Relaxed point defects in Cu2Al4S7 (C2)

Each is one defect in a periodic cell, named by the atoms that it adds and removes. Nearby atoms may have rearranged, and its site needn't be the most stable one. Unless it was free, the lattice is the bulk crystal's, which may come from another functional.

Ni in place of one Cu atom (Al16Cu7NiS28, charge +1, atomic moments summing to 1.8 μB), relaxed in r2SCAN:
52
Lattice="1.205 5.3078 -8.1991 1.205 -5.3078 -8.1991 -11.707 0 0.0432" pbc="T T T"
Al -1.153 0 -15.204
Al -4.534 -0.012 -14.038
S -6.334 -1.353 -13.531
S -0.515 1.304 -13.482
Ni -8.014 0.008 -12.802
S -9.853 -1.3 -12.285
S -4.052 1.312 -12.276
Cu -5.836 -2.612 -11.664
Cu 0.057 -0.02 -11.665
Cu -5.848 2.635 -11.647
S -1.742 -1.34 -11.087
S -7.646 1.346 -10.996
Al -9.355 -2.675 -10.506
Al -3.499 -0.025 -10.531
Al -9.443 2.669 -10.499
S 0.64 -3.923 -9.901
S -5.224 -1.29 -9.89
S 0.602 1.357 -9.9
S -5.245 4.005 -9.9
Al -1.112 -2.659 -9.374
Al -1.124 2.662 -9.387
Al -6.95 -0.032 -9.311
S -2.899 -3.981 -8.796
S -2.879 1.319 -8.778
S -8.746 3.995 -8.771
S -8.753 -1.337 -8.742
S -6.405 -3.982 -7.579
S -0.544 -1.335 -7.588
S -6.402 1.333 -7.57
S -0.568 3.999 -7.604
Al -8.18 -2.674 -6.966
Al -2.322 0.002 -6.98
Al -8.217 2.61 -7.03
S -4.063 -1.282 -6.479
S -9.943 1.349 -6.468
S -4.075 3.993 -6.491
S -9.921 -3.982 -6.369
Al 0.063 2.629 -5.88
Al 0.028 -2.687 -5.825
Al -5.775 -0.032 -5.821
S -7.551 -1.334 -5.278
S -1.686 1.337 -5.276
Cu -3.494 -2.637 -4.722
Cu -9.343 0.006 -4.712
Cu -3.494 2.652 -4.719
S 0.59 -1.329 -4.11
S -5.275 1.332 -4.084
Cu -1.164 0.018 -3.445
S -2.962 -1.321 -2.895
S -8.815 1.323 -2.88
Al -4.731 -0.027 -2.345
Al -8.165 0.002 -1.174

Ni in place of one Cu atom (Al16Cu7NiS28, charge +3, atomic moments summing to 1.8 μB), relaxed in r2SCAN:
52
Lattice="1.205 5.3078 -8.1991 1.205 -5.3078 -8.1991 -11.707 0 0.0432" pbc="T T T"
Al -1.139 -0.017 -15.231
Al -4.552 -0.035 -14.019
S -0.523 1.318 -13.495
S -6.319 -1.379 -13.425
Ni -8.073 0.031 -12.943
S -9.86 -1.289 -12.282
S -4.057 1.311 -12.265
Cu 0.06 0.013 -11.682
Cu -5.771 -2.676 -11.608
Cu -5.831 2.646 -11.649
S -1.75 -1.317 -11.093
S -7.625 1.299 -11.08
Al -9.335 -2.652 -10.486
Al -3.52 -0.02 -10.496
Al -9.406 2.642 -10.494
S 0.635 -3.903 -9.924
S -5.223 -1.314 -9.859
S 0.612 1.351 -9.901
S -5.244 3.982 -9.884
Al -1.124 -2.651 -9.37
Al -1.118 2.647 -9.367
Al -6.955 -0.028 -9.332
S -2.905 -3.972 -8.785
S -2.918 1.363 -8.779
S -8.739 3.966 -8.753
S -8.761 -1.296 -8.738
S -6.43 -4.001 -7.55
S -0.56 -1.299 -7.602
S -6.398 1.327 -7.578
S -0.54 4.004 -7.612
Al -8.194 -2.654 -6.991
Al -2.343 0.013 -7.03
Al -8.193 2.616 -6.985
S -4.055 -1.311 -6.483
S -9.927 1.337 -6.451
S -4.062 3.982 -6.483
S -9.974 -3.922 -6.427
Al 0.005 -2.637 -5.856
Al 0.077 2.642 -5.89
Al -5.778 -0.034 -5.835
S -7.562 -1.336 -5.269
S -1.699 1.34 -5.296
Cu -3.498 -2.646 -4.716
Cu -9.343 -0.01 -4.694
Cu -3.493 2.648 -4.709
S 0.58 -1.314 -4.101
S -5.24 1.282 -4.068
Cu -1.164 0.047 -3.476
S -2.945 -1.328 -2.893
S -8.802 1.317 -2.864
Al -4.729 -0.047 -2.303
Al -8.167 -0.019 -1.15

Ni in place of one Cu atom (Al16Cu7NiS28, atomic moments summing to 1 μB), relaxed in r2SCAN:
52
Lattice="1.205 5.3078 -8.1991 1.205 -5.3078 -8.1991 -11.707 0 0.0432" pbc="T T T"
Al -1.151 0.005 -15.193
Al -4.595 -0.027 -14.029
S -6.381 -1.319 -13.499
S -0.488 1.319 -13.49
Ni -8.139 0.01 -12.887
S -4.063 1.317 -12.286
S -9.87 -1.344 -12.244
Cu -5.838 -2.624 -11.669
Cu 0.054 -0.011 -11.664
Cu -5.852 2.648 -11.636
S -1.752 -1.332 -11.083
S -7.65 1.314 -11.083
Al -9.373 -2.697 -10.504
Al -3.52 -0.024 -10.546
Al -9.39 2.642 -10.523
S 0.622 -3.948 -9.878
S -5.239 -1.284 -9.903
S 0.613 1.374 -9.913
S -5.239 4.015 -9.896
Al -1.113 -2.656 -9.379
Al -6.969 0.003 -9.376
Al -1.115 2.661 -9.383
S -2.894 -3.984 -8.796
S -8.743 -1.323 -8.775
S -2.883 1.322 -8.792
S -8.745 3.987 -8.777
S -6.41 -3.973 -7.579
S -0.561 -1.328 -7.593
S -6.422 1.336 -7.587
S -0.578 3.987 -7.588
Al -8.178 -2.636 -6.984
Al -2.331 0.008 -6.991
Al -8.206 2.65 -6.994
S -4.065 -1.28 -6.48
S -9.938 1.362 -6.47
S -4.085 4.017 -6.479
S -9.891 -3.925 -6.42
Al 0.072 -2.681 -5.841
Al -5.782 -0.018 -5.839
Al 0.074 2.632 -5.842
S -7.54 -1.32 -5.275
S -1.694 1.334 -5.285
Cu -3.492 -2.648 -4.729
Cu -9.343 0.013 -4.714
Cu -3.494 2.667 -4.723
S 0.587 -1.324 -4.108
S -5.267 1.326 -4.093
Cu -1.178 0.023 -3.446
S -2.969 -1.328 -2.891
S -8.814 1.316 -2.87
Al -4.735 -0.023 -2.351
Al -8.167 0 -1.165

Ni in place of one Cu atom (Al16Cu7NiS28, charge +2, atomic moments summing to 2.7 μB), relaxed in r2SCAN:
52
Lattice="1.205 5.3078 -8.1991 1.205 -5.3078 -8.1991 -11.707 0 0.0432" pbc="T T T"
Al -1.137 -0.007 -15.214
Al -4.542 -0.028 -14.024
S -6.302 -1.384 -13.46
S -0.522 1.317 -13.486
Ni -8.046 0.009 -12.914
S -9.861 -1.294 -12.275
S -4.056 1.314 -12.27
Cu 0.054 -0.002 -11.671
Cu -5.788 -2.671 -11.615
Cu -5.845 2.635 -11.645
S -1.748 -1.322 -11.094
S -7.634 1.304 -11.068
Al -9.347 -2.663 -10.496
Al -3.512 -0.019 -10.51
Al -9.418 2.639 -10.505
S 0.632 -3.91 -9.911
S -5.223 -1.301 -9.875
S 0.611 1.349 -9.896
S -5.241 3.99 -9.893
Al -1.12 -2.645 -9.373
Al -1.115 2.649 -9.373
Al -6.953 -0.032 -9.333
S -2.892 -3.981 -8.791
S -2.909 1.355 -8.781
S -8.739 3.967 -8.767
S -8.759 -1.311 -8.746
S -6.433 -3.998 -7.557
S -0.563 -1.312 -7.587
S -6.404 1.328 -7.582
S -0.545 4.006 -7.612
Al -8.193 -2.653 -6.982
Al -2.343 0.018 -7.012
Al -8.197 2.617 -6.999
S -4.059 -1.295 -6.48
S -9.93 1.35 -6.45
S -4.063 3.994 -6.49
S -9.957 -3.934 -6.396
Al 0.072 2.646 -5.882
Al 0.006 -2.653 -5.836
Al -5.778 -0.035 -5.835
S -7.56 -1.334 -5.27
S -1.692 1.345 -5.291
Cu -3.5 -2.636 -4.713
Cu -9.347 -0.005 -4.696
Cu -3.494 2.657 -4.715
S 0.581 -1.319 -4.098
S -5.246 1.296 -4.079
Cu -1.171 0.041 -3.466
S -2.944 -1.327 -2.888
S -8.809 1.318 -2.865
Al -4.725 -0.042 -2.324
Al -8.165 -0.016 -1.159

Ni in place of one Cu atom (Al32Cu15NiS56, charge -1), relaxed in r2SCAN:
104
Lattice="10.502 0 8.1559 1.205 10.6155 -8.1991 -1.205 10.6155 8.1991" pbc="T T T"
S 1.797 11.913 -6.464
Ni 2.359 10.611 -4.736
S 0.656 9.329 -4.117
S 0.604 14.57 -4.104
S 2.896 11.894 -2.989
S 2.906 6.629 -2.912
Al 1.136 7.964 -2.401
Al 6.988 10.585 -2.382
Al 1.174 13.198 -2.389
S 5.283 9.332 -1.717
Al 3.534 10.636 -1.26
Al 3.534 5.309 -1.207
Al 3.545 15.929 -1.192
S 1.769 3.978 -0.609
S 1.77 9.297 -0.628
S 7.627 11.947 -0.632
S 1.777 14.586 -0.626
S 4.081 6.635 0.59
S 9.938 9.293 0.568
S 4.082 11.943 0.578
S 4.07 17.26 0.6
Al 2.271 2.619 1.204
Al 2.305 7.974 1.158
Al 8.167 10.616 1.162
Al 2.312 13.267 1.168
Al 2.296 18.616 1.23
S 6.433 4.023 1.678
S 0.58 6.68 1.699
S 6.428 9.329 1.678
S 0.577 11.982 1.701
S 6.427 14.64 1.679
S 0.568 17.293 1.692
Al 4.705 5.266 2.334
Al 10.598 7.969 2.347
Al 4.712 10.59 2.321
Al 10.615 13.192 2.315
Al 4.71 15.9 2.332
S 2.952 3.965 2.891
S 8.814 6.637 2.862
S 2.955 9.276 2.88
S 8.804 11.934 2.864
S 2.951 14.585 2.882
S 2.885 19.943 2.923
Cu 7.013 2.664 3.432
Cu 7.018 7.974 3.431
Cu 7.017 13.281 3.429
Cu 1.163 15.942 3.449
Cu 7.015 18.588 3.428
Cu 1.161 5.315 3.451
Cu 1.166 10.626 3.455
S 5.253 1.311 4.081
S 5.251 6.615 4.072
S -0.6 9.268 4.102
S 5.25 11.923 4.074
S -0.601 14.581 4.101
S 5.247 17.236 4.076
Cu 3.471 2.655 4.74
Cu 9.339 5.328 4.699
Cu 3.486 7.972 4.719
Cu 9.355 10.607 4.689
Cu 3.485 13.281 4.72
Cu 9.345 15.927 4.695
Cu 3.48 18.615 4.707
S 7.55 3.976 5.266
S 1.696 6.623 5.289
S 7.549 9.279 5.269
S 1.697 11.931 5.294
S 7.549 14.587 5.267
S 7.552 19.893 5.265
Al 5.782 5.276 5.819
Al 5.785 10.58 5.817
Al -0.065 13.242 5.848
Al 5.784 15.893 5.812
Al -0.06 7.933 5.854
S 9.93 11.976 6.445
S 9.923 17.291 6.447
S 4.071 4.025 6.481
S 9.937 6.683 6.451
S 4.071 9.325 6.475
S 4.071 14.639 6.474
Al 8.196 2.658 6.977
Al 8.203 7.96 6.97
Al 2.34 10.616 7.013
Al 8.21 13.265 6.967
Al 8.197 18.586 6.981
S 6.421 6.638 7.562
S 0.562 9.298 7.59
S 6.424 11.945 7.559
S 6.424 17.249 7.561
S 8.727 3.966 8.775
S 8.724 9.291 8.771
S 2.869 11.939 8.8
S 8.727 14.596 8.769
Al 6.961 5.3 9.353
Al 6.939 10.613 9.36
Al 6.958 15.932 9.366
S 5.211 9.333 9.884
Al 9.364 7.929 10.513
Al 9.367 13.24 10.515
Al 3.46 10.564 10.556
S 7.6 6.623 11.061
S 7.601 11.935 11.061
Cu 8.135 10.629 12.898
S 8.721 11.983 14.651
